Relaxed point defects in LaCuW2O8 (P-1)

Each is one defect in a periodic cell, named by the atoms that it adds and removes. Nearby atoms may have rearranged, and its site needn't be the most stable one. Unless it was free, the lattice is the bulk crystal's, which may come from another functional.

One interstitial Cu atom (Cu9La8O64W16, charge +1), loosely relaxed in r2SCAN:
97
Lattice="7.3211 -7.4919 0.0755 -0.5101 -0.8881 -12.1035 10.554 3.2237 -6.0609" pbc="T T T"
O 8.309 1.729 -16.982
O 12.53 -2.035 -16.535
W 13.799 -5.344 -16.336
O 14.554 -3.961 -15.429
O 6.283 0.877 -15.225
O 10.471 0.516 -15.042
La 6.933 -1.515 -14.869
O 9.514 -2.144 -14.768
La 14.157 -1.591 -14.819
W 10.273 -0.761 -13.86
O 11.534 -4.081 -13.653
O 12.003 -1.408 -13.612
O 4.768 -1.346 -13.641
O 8.443 -0.341 -13.293
O 8.777 -5.061 -13.198
O 16.057 -5.095 -13.144
O 6.653 -2.955 -12.652
O 13.899 -3 -12.602
Cu 8.476 -3.034 -12.374
W 12.127 -3.117 -12.266
W 4.881 -3.049 -12.277
Cu 15.722 -3.225 -12.244
O 10.567 -7.063 -12.113
O 10.489 0.345 -12.143
O 10.174 -2.296 -12.046
O 2.942 -2.231 -12.031
W 8.611 -6.286 -11.91
Cu 12.255 -6.207 -11.853
W 8.529 1.171 -11.917
Cu 5.028 -6.182 -11.847
O 6.757 1.079 -11.583
O 6.852 -6.364 -11.524
O 4.726 -4.27 -10.968
O 11.947 -4.321 -10.944
O 12.205 -1.587 -10.889
O 4.992 -1.525 -10.916
O 8.649 -0.538 -10.582
O 1.442 -0.439 -10.568
O 9.238 -5.257 -10.485
O 9.118 2.117 -10.512
W 10.39 -1.158 -10.332
W 3.165 -1.114 -10.334
Cu 8.246 -3.732 -10.03
O 11.117 0.195 -9.376
O 3.929 0.267 -9.418
La 6.574 -7.817 -9.284
La 6.477 -0.298 -9.346
O 10.123 -2.5 -9.21
O 2.971 -2.39 -9.154
O 14.389 -2.755 -8.954
O 7.096 -2.718 -8.938
La 10.757 2.609 -8.814
O 13.446 -5.413 -8.678
La 10.933 -4.884 -8.698
O 6.19 -5.433 -8.642
W 14.205 -4.024 -7.764
W 6.928 -4.062 -7.71
O 8.134 0.157 -7.656
O 8.225 -7.311 -7.579
O 8.695 -4.654 -7.491
O 15.927 -4.676 -7.519
O 5.107 -3.601 -7.2
O 12.363 -3.621 -7.205
O 5.402 -0.861 -7.148
O 12.635 -0.877 -7.131
O 10.493 1.21 -6.588
O 10.589 -6.275 -6.496
W 8.72 1.102 -6.252
W 8.813 -6.366 -6.177
Cu 5.093 1.034 -6.225
Cu 12.316 1.025 -6.243
O 7.161 -2.882 -6.069
O 14.405 -2.913 -6.073
O 6.842 -5.523 -5.96
O 6.772 1.917 -6.008
W 5.206 -2.069 -5.832
W 12.453 -2.101 -5.83
Cu 1.611 -1.99 -5.843
Cu 8.85 -2.029 -5.828
O 3.434 -2.175 -5.499
O 10.678 -2.219 -5.496
O 1.274 -0.095 -4.95
O 8.533 -0.131 -4.955
O 8.889 -4.851 -4.798
O 5.336 -3.77 -4.489
O 12.58 -3.809 -4.485
O 5.785 -1.096 -4.443
W 7.069 -4.415 -4.227
La 3.162 -3.585 -3.284
La 10.413 -3.632 -3.292
O 7.812 -3.028 -3.329
O 6.869 -5.696 -3.052
O 11.045 -6.042 -2.889
O 2.781 -1.199 -2.668
W 3.557 0.181 -1.774
O 4.787 -3.115 -1.56
O 9.024 -6.896 -1.111

O in place of one La atom (Cu8La7O65W16, charge -3), loosely relaxed in r2SCAN:
96
Lattice="7.3211 -7.4919 0.0755 -0.5101 -0.8881 -12.1035 10.554 3.2237 -6.0609" pbc="T T T"
O 16.495 -4.656 -17.245
O 8.268 1.715 -16.958
O 12.499 -2.072 -16.506
W 13.727 -5.329 -16.297
O 14.319 -3.934 -15.388
O 6.265 0.845 -15.213
O 10.518 0.389 -15.133
La 6.965 -1.515 -14.801
La 14.163 -1.548 -14.804
O 9.499 -2.166 -14.713
W 10.278 -0.73 -13.868
O 11.652 -4.005 -13.698
O 4.783 -1.385 -13.657
O 12.016 -1.369 -13.579
O 8.444 -0.295 -13.292
O 9.168 -5.022 -13.181
O 15.923 -5.033 -12.992
O 6.689 -2.936 -12.605
O 13.931 -2.898 -12.579
Cu 15.768 -3.171 -12.389
Cu 8.529 -3.212 -12.329
W 4.906 -3.056 -12.281
W 12.157 -3.073 -12.262
O 3.376 0.383 -12.221
O 10.492 0.382 -12.156
O 2.94 -2.257 -12.038
O 10.214 -2.33 -11.955
O 6.995 -5.728 -11.869
W 8.571 1.179 -11.877
W 8.677 -6.189 -11.845
Cu 12.319 -6.191 -11.81
O 6.796 0.99 -11.469
Cu 5.248 -6.136 -11.178
O 4.671 -4.306 -10.982
O 12.014 -4.318 -10.961
O 4.998 -1.567 -10.913
O 12.26 -1.567 -10.857
O 1.505 -0.346 -10.661
O 9.314 -5.231 -10.455
O 8.687 -0.617 -10.516
W 3.129 -1.103 -10.373
O 9.173 2.05 -10.416
W 10.417 -1.2 -10.276
La 6.471 -0.356 -9.366
O 3.957 0.244 -9.436
O 11.153 0.208 -9.376
O 2.918 -2.39 -9.189
O 10.264 -2.467 -9.072
O 14.379 -2.773 -8.876
O 7.142 -2.72 -8.923
La 10.785 2.628 -8.752
O 6.117 -5.309 -8.705
La 10.869 -4.897 -8.723
O 13.43 -5.454 -8.632
W 6.926 -4.038 -7.774
W 14.167 -4.061 -7.706
O 8.128 0.044 -7.632
O 8.288 -7.463 -7.481
O 15.886 -4.762 -7.504
O 8.664 -4.714 -7.544
O 5.1 -3.568 -7.176
O 12.315 -3.639 -7.204
O 12.682 -0.902 -7.107
O 5.396 -0.847 -7.113
O 10.469 1.141 -6.576
O 10.563 -6.228 -6.51
W 8.687 1.052 -6.268
W 8.768 -6.392 -6.206
Cu 5.052 1.041 -6.212
Cu 12.29 1.058 -6.215
O 6.866 -5.526 -5.952
O 14.362 -3.002 -5.998
O 7.159 -2.883 -6.043
O 6.754 1.85 -5.978
W 5.215 -2.072 -5.806
Cu 8.854 -2.063 -5.844
W 12.459 -2.134 -5.816
Cu 1.604 -1.921 -5.839
O 3.433 -2.151 -5.467
O 10.672 -2.179 -5.518
O 8.511 -0.113 -4.909
O 1.273 -0.021 -4.861
O 8.892 -4.78 -4.768
O 12.479 -3.874 -4.496
O 5.332 -3.777 -4.482
O 5.815 -1.113 -4.411
W 7.092 -4.404 -4.224
La 3.165 -3.568 -3.263
La 10.408 -3.61 -3.251
O 7.772 -3.029 -3.252
O 6.864 -5.71 -3.075
O 11.102 -6.055 -2.93
O 2.784 -1.203 -2.64
W 3.575 0.212 -1.774
O 4.822 -3.1 -1.584
O 9.073 -6.818 -1.139

O in place of one La atom (Cu8La7O65W16, charge -5), loosely relaxed in r2SCAN:
96
Lattice="7.3211 -7.4919 0.0755 -0.5101 -0.8881 -12.1035 10.554 3.2237 -6.0609" pbc="T T T"
O 8.208 1.703 -16.969
O 12.471 -2.089 -16.506
W 13.8 -5.342 -16.279
O 14.276 -3.936 -15.312
O 6.251 0.822 -15.21
O 10.538 0.369 -15.092
La 14.161 -1.527 -14.888
La 6.958 -1.551 -14.779
O 9.532 -2.19 -14.726
W 10.283 -0.78 -13.85
O 11.734 -3.99 -13.672
O 4.795 -1.475 -13.669
W 3.069 -0.691 -13.705
O 12.058 -1.363 -13.562
O 8.461 -0.34 -13.279
O 9.189 -5.163 -13.161
O 15.94 -5.122 -13.065
Cu 15.857 -3.23 -12.905
O 6.738 -5.613 -12.785
O 6.789 -2.878 -12.568
O 14.001 -2.879 -12.543
W 5.011 -3.082 -12.253
W 12.232 -3.027 -12.259
Cu 8.601 -3.514 -12.141
O 3.534 0.253 -12.138
O 10.525 0.359 -12.143
O 10.244 -2.31 -11.969
O 3.014 -2.315 -11.945
W 8.599 1.157 -11.879
W 8.083 -6.266 -11.788
Cu 12.32 -6.097 -11.742
Cu 5.074 -6.326 -11.605
O 6.825 0.989 -11.462
O 4.788 -4.322 -10.953
O 12.012 -4.269 -10.936
O 5.113 -1.584 -10.883
O 12.307 -1.525 -10.854
O 6.766 -6.813 -10.712
O 8.962 -5.103 -10.562
O 1.648 -0.37 -10.559
O 8.712 -0.596 -10.509
O 9.227 2.079 -10.468
W 10.453 -1.18 -10.31
W 3.236 -1.1 -10.337
O 11.166 0.222 -9.377
O 4.071 0.29 -9.423
La 6.528 -0.338 -9.324
O 10.286 -2.465 -9.115
O 3.032 -2.372 -9.106
La 10.707 -4.913 -8.908
O 7.126 -2.766 -8.908
O 14.369 -2.744 -8.87
O 13.49 -5.437 -8.709
La 10.807 2.624 -8.728
O 6.035 -5.371 -8.527
W 14.166 -4.068 -7.731
W 6.916 -4.042 -7.714
O 8.642 -4.774 -7.559
O 8.138 0.135 -7.591
O 15.925 -4.691 -7.498
O 0.952 -0.137 -7.276
O 12.315 -3.679 -7.228
O 5.069 -3.545 -7.15
O 12.656 -0.956 -7.086
O 5.378 -0.838 -7.109
O 10.559 -6.199 -6.548
O 10.501 1.202 -6.527
Cu 1.615 -1.754 -6.253
Cu 5.052 1.101 -6.312
Cu 12.352 0.983 -6.212
W 8.716 1.12 -6.185
W 8.808 -6.358 -6.08
O 14.382 -2.975 -6.011
O 7.136 -2.883 -6.048
O 6.739 1.892 -6.044
O 6.873 -5.539 -5.934
W 12.417 -2.207 -5.787
W 5.138 -2.062 -5.809
Cu 8.823 -2.057 -5.79
O 10.644 -2.219 -5.525
O 3.355 -2.104 -5.482
O 8.528 -0.135 -4.903
O 8.881 -4.707 -4.786
O 1.413 0.168 -4.637
O 12.509 -3.902 -4.516
O 5.286 -3.757 -4.485
O 5.787 -1.128 -4.418
W 7.044 -4.392 -4.241
O 7.73 -3.029 -3.252
O 6.824 -5.74 -3.157
La 3.165 -3.534 -3.172
La 10.373 -3.717 -3.046
O 11.09 -6.131 -2.819
O 2.739 -1.253 -2.453
O 4.864 -3.144 -1.531
O 9.023 -6.887 -0.966

O in place of one La atom (Cu8La7O65W16, charge -2, atomic moments summing to 1 μB), loosely relaxed in r2SCAN:
96
Lattice="7.3211 -7.4919 0.0755 -0.5101 -0.8881 -12.1035 10.554 3.2237 -6.0609" pbc="T T T"
O 16.52 -4.733 -17.112
O 8.273 1.689 -16.921
O 12.509 -2.051 -16.491
W 13.698 -5.328 -16.27
O 14.323 -3.948 -15.363
O 6.23 0.848 -15.193
O 10.522 0.376 -15.135
La 6.957 -1.523 -14.796
La 14.18 -1.544 -14.784
O 9.484 -2.172 -14.708
W 10.279 -0.737 -13.867
O 11.617 -4.042 -13.669
O 4.775 -1.364 -13.625
O 12.011 -1.396 -13.585
O 8.44 -0.302 -13.293
O 9.064 -5.018 -13.152
O 15.924 -5.032 -12.992
O 6.671 -2.961 -12.583
O 13.928 -2.915 -12.59
Cu 15.773 -3.167 -12.397
Cu 8.509 -3.173 -12.268
W 4.891 -3.075 -12.283
W 12.156 -3.087 -12.256
O 3.337 0.41 -12.2
O 10.493 0.381 -12.163
O 2.936 -2.256 -12.031
O 10.213 -2.337 -11.943
W 8.566 1.174 -11.886
W 8.663 -6.197 -11.825
Cu 12.311 -6.203 -11.816
O 6.932 -5.876 -11.741
Cu 5.129 -6.336 -11.481
O 6.789 0.977 -11.482
O 4.648 -4.398 -11.06
O 12.022 -4.317 -10.942
O 4.983 -1.613 -10.895
O 12.264 -1.57 -10.864
O 1.491 -0.359 -10.646
O 9.308 -5.234 -10.453
O 8.694 -0.621 -10.515
W 3.119 -1.108 -10.354
O 9.162 2.043 -10.417
W 10.423 -1.202 -10.274
La 6.475 -0.375 -9.387
O 3.958 0.246 -9.441
O 11.167 0.211 -9.385
O 2.911 -2.391 -9.17
O 10.285 -2.463 -9.059
O 14.415 -2.762 -8.867
O 7.159 -2.712 -8.934
La 10.804 2.628 -8.805
O 13.472 -5.435 -8.652
O 6.119 -5.291 -8.722
La 10.875 -4.882 -8.72
W 6.933 -4.028 -7.785
W 14.194 -4.063 -7.72
O 8.131 0.063 -7.66
O 8.675 -4.696 -7.556
O 8.315 -7.443 -7.502
O 15.923 -4.726 -7.467
O 12.39 -3.619 -7.165
O 5.109 -3.547 -7.187
O 12.709 -0.878 -7.099
O 5.416 -0.825 -7.117
O 10.467 1.137 -6.577
O 10.58 -6.194 -6.523
W 8.688 1.047 -6.287
W 8.781 -6.372 -6.224
Cu 5.068 1.051 -6.218
Cu 12.28 1.081 -6.213
O 6.874 -5.516 -5.968
O 14.441 -2.962 -5.962
O 7.166 -2.872 -6.05
O 6.768 1.887 -5.971
Cu 1.606 -1.92 -5.868
W 5.222 -2.054 -5.815
W 12.462 -2.094 -5.804
Cu 8.859 -2.05 -5.838
O 3.437 -2.134 -5.487
O 10.683 -2.141 -5.527
O 8.492 -0.105 -4.922
O 1.287 -0.009 -4.884
O 8.897 -4.764 -4.774
O 5.336 -3.768 -4.498
O 12.482 -3.842 -4.49
O 5.811 -1.105 -4.409
W 7.092 -4.399 -4.234
La 3.17 -3.552 -3.298
O 7.77 -3.025 -3.254
La 10.38 -3.601 -3.233
O 6.865 -5.705 -3.083
O 11.088 -6.033 -2.904
O 2.79 -1.187 -2.648
W 3.564 0.22 -1.763
O 4.839 -3.078 -1.621
O 9.059 -6.823 -1.126

O in place of one La atom (Cu8La7O65W16, charge -4, atomic moments summing to 0.9 μB), loosely relaxed in r2SCAN:
96
Lattice="7.3211 -7.4919 0.0755 -0.5101 -0.8881 -12.1035 10.554 3.2237 -6.0609" pbc="T T T"
O 8.215 1.726 -16.978
O 12.493 -2.047 -16.503
W 13.81 -5.328 -16.273
O 14.32 -3.904 -15.349
O 6.263 0.853 -15.188
O 10.537 0.346 -15.104
La 14.164 -1.513 -14.851
La 6.955 -1.54 -14.786
O 9.518 -2.21 -14.713
W 10.285 -0.789 -13.851
W 3.066 -0.686 -13.733
O 11.674 -4.043 -13.642
O 4.787 -1.419 -13.644
O 12.044 -1.406 -13.565
O 8.458 -0.35 -13.281
O 9.017 -5.163 -13.143
O 15.956 -5.131 -13.072
Cu 15.855 -3.239 -12.943
O 6.682 -5.628 -12.657
O 6.753 -2.857 -12.566
O 13.984 -2.924 -12.555
Cu 8.587 -3.397 -12.265
W 4.981 -3.062 -12.226
W 12.219 -3.069 -12.243
O 10.526 0.339 -12.154
O 3.406 0.324 -12.139
O 2.996 -2.294 -11.953
O 10.233 -2.338 -11.956
W 8.595 1.147 -11.888
Cu 5.231 -6.448 -11.777
W 8.21 -6.312 -11.767
Cu 12.317 -6.181 -11.793
O 6.818 0.994 -11.472
O 12.012 -4.308 -10.928
O 4.784 -4.247 -10.897
O 12.299 -1.556 -10.857
O 5.071 -1.527 -10.897
O 6.747 -6.908 -10.805
O 1.584 -0.396 -10.56
O 9.003 -5.227 -10.507
O 8.708 -0.605 -10.507
O 9.227 2.062 -10.474
W 10.446 -1.196 -10.305
W 3.205 -1.088 -10.328
O 11.18 0.208 -9.387
O 4.024 0.296 -9.412
La 6.522 -0.338 -9.325
O 10.282 -2.469 -9.098
O 3.016 -2.357 -9.101
O 7.122 -2.768 -8.915
O 14.375 -2.745 -8.875
La 10.769 -4.899 -8.833
La 10.805 2.606 -8.752
O 13.474 -5.432 -8.698
O 6.051 -5.38 -8.522
W 14.169 -4.065 -7.736
W 6.927 -4.041 -7.715
O 8.649 -4.776 -7.559
O 8.124 0.165 -7.595
O 15.929 -4.663 -7.496
O 1.004 -0.163 -7.27
O 12.345 -3.647 -7.206
O 5.08 -3.551 -7.143
O 12.665 -0.931 -7.082
O 5.382 -0.837 -7.107
O 10.571 -6.178 -6.524
O 10.489 1.207 -6.536
Cu 1.64 -1.824 -6.292
Cu 5.06 1.079 -6.257
Cu 12.328 1.013 -6.198
W 8.71 1.128 -6.182
W 8.811 -6.362 -6.082
O 7.148 -2.879 -6.05
O 14.433 -2.936 -6.021
O 6.735 1.919 -6.034
O 6.884 -5.545 -5.925
W 12.435 -2.165 -5.773
W 5.153 -2.062 -5.807
Cu 8.837 -2.052 -5.789
O 10.662 -2.195 -5.499
O 3.367 -2.125 -5.489
O 8.527 -0.126 -4.902
O 8.896 -4.697 -4.781
O 1.419 0.171 -4.639
O 12.531 -3.858 -4.507
O 5.3 -3.756 -4.476
O 5.783 -1.121 -4.411
W 7.057 -4.394 -4.235
O 7.737 -3.02 -3.254
La 3.168 -3.538 -3.192
O 6.843 -5.727 -3.129
La 10.368 -3.701 -3.083
O 11.068 -6.093 -2.822
O 2.759 -1.235 -2.493
O 4.858 -3.126 -1.507
O 9.017 -6.909 -0.99

O in place of one Cu atom (Cu7La8O65W16, charge -1), loosely relaxed in r2SCAN:
96
Lattice="7.3211 -7.4919 0.0755 -0.5101 -0.8881 -12.1035 10.554 3.2237 -6.0609" pbc="T T T"
O 8.316 1.702 -16.975
O 12.518 -2.093 -16.498
W 13.812 -5.389 -16.318
O 14.551 -3.997 -15.409
O 6.295 0.834 -15.205
O 10.574 0.557 -15.072
O 9.586 -2.084 -14.77
La 14.179 -1.62 -14.755
La 7.009 -1.569 -14.656
W 10.336 -0.703 -13.87
O 11.577 -4.005 -13.681
O 4.714 -1.465 -13.591
O 12.08 -1.328 -13.603
O 8.545 -0.14 -13.384
O 8.85 -5.132 -13.206
O 16.089 -4.968 -13.142
O 13.902 -2.972 -12.563
O 6.506 -3.139 -12.487
O 7.314 -1.95 -12.375
W 12.111 -3.062 -12.25
W 4.657 -3.177 -12.225
Cu 15.725 -3.122 -12.194
O 3.285 0.372 -12.158
O 10.543 0.459 -12.172
O 10.27 -2.169 -12.058
O 2.874 -2.318 -11.977
Cu 5.065 -6.29 -11.89
W 8.654 -6.263 -11.866
Cu 12.293 -6.245 -11.854
W 8.596 1.275 -11.939
O 6.813 1.151 -11.611
O 6.876 -6.376 -11.516
O 11.924 -4.316 -10.973
O 4.55 -4.401 -10.926
O 4.94 -1.621 -10.868
O 12.295 -1.579 -10.853
O 1.444 -0.498 -10.566
O 8.726 -0.406 -10.573
O 9.241 -5.34 -10.456
O 9.167 2.235 -10.533
W 10.413 -1.152 -10.377
W 3.17 -1.123 -10.268
La 6.54 -0.375 -9.462
O 11.19 0.233 -9.444
O 3.924 0.259 -9.385
La 6.596 -7.785 -9.303
O 10.198 -2.426 -9.191
O 2.969 -2.389 -9.078
O 14.374 -2.8 -8.962
O 7.147 -2.729 -8.944
La 10.86 -4.826 -8.761
La 10.792 2.578 -8.803
O 13.447 -5.466 -8.695
O 6.227 -5.396 -8.691
W 14.185 -4.08 -7.781
W 6.958 -4.012 -7.767
O 8.116 0.12 -7.663
O 8.238 -7.292 -7.583
O 15.918 -4.707 -7.528
O 8.703 -4.635 -7.528
O 12.361 -3.664 -7.199
O 5.145 -3.605 -7.184
O 5.469 -0.872 -7.154
O 12.646 -0.931 -7.118
O 10.471 1.19 -6.609
O 10.602 -6.236 -6.539
Cu 5.101 0.994 -6.298
W 8.695 1.06 -6.251
W 8.832 -6.341 -6.182
Cu 12.269 0.918 -6.233
O 14.41 -2.961 -6.07
O 7.199 -2.891 -6.062
O 6.775 1.878 -5.999
O 6.884 -5.53 -5.926
Cu 1.693 -1.979 -5.855
W 12.472 -2.153 -5.806
W 5.285 -2.054 -5.809
Cu 8.879 -2.033 -5.792
O 10.696 -2.257 -5.476
O 3.502 -2.157 -5.486
O 1.345 -0.069 -4.95
O 8.549 -0.15 -4.942
O 8.938 -4.824 -4.803
O 12.588 -3.861 -4.47
O 5.379 -3.77 -4.461
O 5.859 -1.112 -4.411
W 7.112 -4.417 -4.22
La 3.152 -3.599 -3.316
O 7.861 -3.04 -3.299
La 10.416 -3.6 -3.22
O 6.923 -5.703 -3.046
O 11.081 -6.051 -2.868
O 2.792 -1.224 -2.675
W 3.546 0.165 -1.766
O 4.761 -3.287 -1.537
O 9.053 -6.948 -1.094

O in place of one Cu atom (Cu7La8O65W16, charge -3), loosely relaxed in r2SCAN:
96
Lattice="7.3211 -7.4919 0.0755 -0.5101 -0.8881 -12.1035 10.554 3.2237 -6.0609" pbc="T T T"
O 12.792 -1.91 -16.966
O 8.289 1.714 -16.968
W 13.77 -5.329 -16.351
O 14.527 -3.945 -15.443
La 17.115 -4.645 -15.29
La 9.966 -4.218 -15.211
O 6.225 0.918 -15.217
O 11.264 -2.015 -15.082
La 13.807 -1.623 -14.812
O 10.358 0.484 -14.845
La 6.897 -1.524 -14.678
O 9.045 -2.303 -14.333
W 10.342 -0.992 -13.835
O 4.688 -1.344 -13.578
O 11.624 -4.075 -13.437
O 8.762 -5.117 -13.192
O 8.432 -0.275 -13.245
O 16.01 -5.06 -13.137
O 12.208 -1.221 -13.082
O 6.56 -2.913 -12.618
O 13.954 -3.019 -12.427
Cu 15.775 -3.204 -12.208
W 4.852 -3.071 -12.2
W 12.19 -3.044 -12.066
O 10.455 0.337 -12.112
O 10.53 -7.075 -12.04
O 2.885 -2.244 -11.98
W 8.575 -6.239 -11.853
O 10.261 -2.227 -11.929
W 8.536 1.153 -11.946
Cu 12.222 -6.178 -11.798
Cu 4.978 -6.115 -11.786
O 6.749 1.064 -11.554
O 6.809 -6.386 -11.482
O 4.93 -1.517 -10.868
O 11.953 -4.323 -10.781
O 4.771 -4.247 -10.846
O 12.243 -1.704 -10.531
O 1.372 -0.49 -10.532
O 8.611 -0.52 -10.498
O 9.152 2.132 -10.533
O 9.17 -5.309 -10.443
W 10.337 -1.179 -10.27
W 3.098 -1.116 -10.298
La 6.472 -0.352 -9.365
O 3.847 0.26 -9.375
O 11.08 0.258 -9.407
O 2.901 -2.402 -9.114
O 10.056 -2.419 -9.055
O 7.045 -2.773 -8.972
O 14.441 -2.841 -8.99
La 10.768 2.577 -8.845
O 6.217 -5.481 -8.668
O 13.457 -5.501 -8.661
La 10.782 -4.827 -8.746
W 6.869 -4.057 -7.79
W 14.23 -4.1 -7.799
O 8.098 0.084 -7.578
O 8.232 -7.304 -7.547
O 15.942 -4.759 -7.523
O 8.643 -4.628 -7.525
O 12.507 -0.969 -7.361
O 12.372 -3.677 -7.241
O 5.073 -3.638 -7.196
O 5.394 -0.874 -7.141
O 10.579 -6.198 -6.527
O 10.481 1.127 -6.538
Cu 5.077 1.041 -6.301
W 8.807 -6.32 -6.16
W 8.71 1.046 -6.193
Cu 12.303 0.951 -6.188
O 14.422 -2.968 -6.142
O 7.152 -2.889 -6.084
W 12.453 -2.114 -5.986
O 6.759 1.885 -5.987
O 6.875 -5.538 -5.924
Cu 1.633 -2.173 -5.871
W 5.23 -2.094 -5.823
Cu 8.863 -2.073 -5.824
O 3.445 -2.169 -5.491
O 10.706 -2.143 -5.505
O 8.531 -0.15 -4.875
O 1.339 -0.053 -4.942
O 8.921 -4.775 -4.796
O 5.345 -3.792 -4.483
O 12.586 -3.72 -4.49
O 5.793 -1.125 -4.434
W 7.107 -4.406 -4.218
La 3.183 -3.551 -3.286
O 7.752 -3.002 -3.314
O 6.913 -5.701 -3.044
O 11.012 -5.971 -2.798
O 2.768 -1.172 -2.682
W 3.487 0.213 -1.732
O 4.713 -3.172 -1.464
O 8.985 -6.938 -1.063

O in place of one W atom (Cu8La8O65W15, charge -2, atomic moments summing to 1.9 μB), loosely relaxed in r2SCAN:
96
Lattice="7.3211 -7.4919 0.0755 -0.5101 -0.8881 -12.1035 10.554 3.2237 -6.0609" pbc="T T T"
O 8.311 1.675 -16.958
O 12.578 -2.058 -16.584
W 13.832 -5.337 -16.345
O 14.568 -3.94 -15.461
O 6.312 0.896 -15.213
O 10.405 0.495 -15.065
La 6.959 -1.52 -14.837
O 9.497 -2.169 -14.741
W 10.245 -0.763 -13.859
O 4.819 -1.515 -13.674
O 11.993 -1.368 -13.656
O 11.416 -4.033 -13.612
O 8.438 -0.321 -13.273
O 16.041 -5.068 -13.172
O 13.898 -2.948 -12.739
O 7.695 -5.19 -12.649
O 6.862 -2.775 -12.603
Cu 4.955 -5.693 -12.295
Cu 15.715 -3.159 -12.323
W 12.146 -3.048 -12.282
W 5.075 -2.89 -12.282
O 10.508 0.408 -12.195
O 3.446 0.208 -12.123
O 3.003 -2.275 -12.011
O 10.17 -2.251 -11.979
W 8.58 1.218 -11.92
Cu 12.288 -6.206 -11.791
Cu 8.463 -3.626 -11.767
O 6.337 -6.818 -11.713
O 7.638 -6.17 -11.688
O 6.815 1.094 -11.558
O 12.141 -4.299 -11.007
O 4.871 -4.156 -10.942
O 12.283 -1.554 -10.916
O 5.119 -1.526 -10.93
O 8.711 -0.473 -10.533
O 9.163 2.194 -10.541
O 9.351 -4.523 -10.434
W 3.124 -1.056 -10.393
O 1.407 -0.628 -10.379
W 10.448 -1.113 -10.327
O 3.967 0.295 -9.483
O 11.246 0.311 -9.5
La 6.599 -7.762 -9.355
La 6.492 -0.311 -9.365
O 3.171 -2.393 -9.208
O 10.309 -2.261 -9.032
La 10.74 -4.818 -8.94
O 14.412 -2.767 -8.934
O 7.168 -2.711 -8.943
La 3.656 -4.724 -8.845
La 10.837 2.6 -8.79
O 6.229 -5.377 -8.704
O 13.505 -5.447 -8.713
W 14.201 -4.069 -7.779
W 6.976 -4.002 -7.773
O 8.201 -7.287 -7.582
O 8.158 0.117 -7.645
O 15.94 -4.719 -7.518
O 8.69 -4.64 -7.473
O 12.379 -3.662 -7.207
O 5.152 -3.601 -7.191
O 12.62 -0.914 -7.151
O 5.425 -0.842 -7.153
O 10.529 1.163 -6.578
O 10.581 -6.301 -6.495
Cu 5.086 1.1 -6.294
W 8.749 1.087 -6.261
W 8.817 -6.359 -6.185
Cu 12.368 1.027 -6.238
O 7.192 -2.88 -6.066
O 14.432 -2.922 -6.081
O 6.785 1.907 -6.018
O 6.849 -5.535 -5.925
W 12.479 -2.151 -5.858
W 5.248 -2.06 -5.849
Cu 1.652 -1.989 -5.827
Cu 8.886 -2.029 -5.83
O 10.705 -2.271 -5.461
O 3.477 -2.172 -5.506
O 1.3 -0.093 -4.954
O 8.553 -0.142 -4.958
O 8.916 -4.853 -4.786
O 5.365 -3.751 -4.461
O 12.589 -3.834 -4.477
O 5.847 -1.105 -4.459
W 7.083 -4.426 -4.229
La 10.435 -3.638 -3.294
O 7.864 -3.07 -3.285
La 3.236 -3.517 -3.208
O 6.858 -5.709 -3.066
O 11.097 -5.948 -2.775
O 2.944 -1.26 -2.668
W 3.462 0.255 -1.669
O 4.929 -3.302 -1.402
O 9.045 -6.963 -1.26
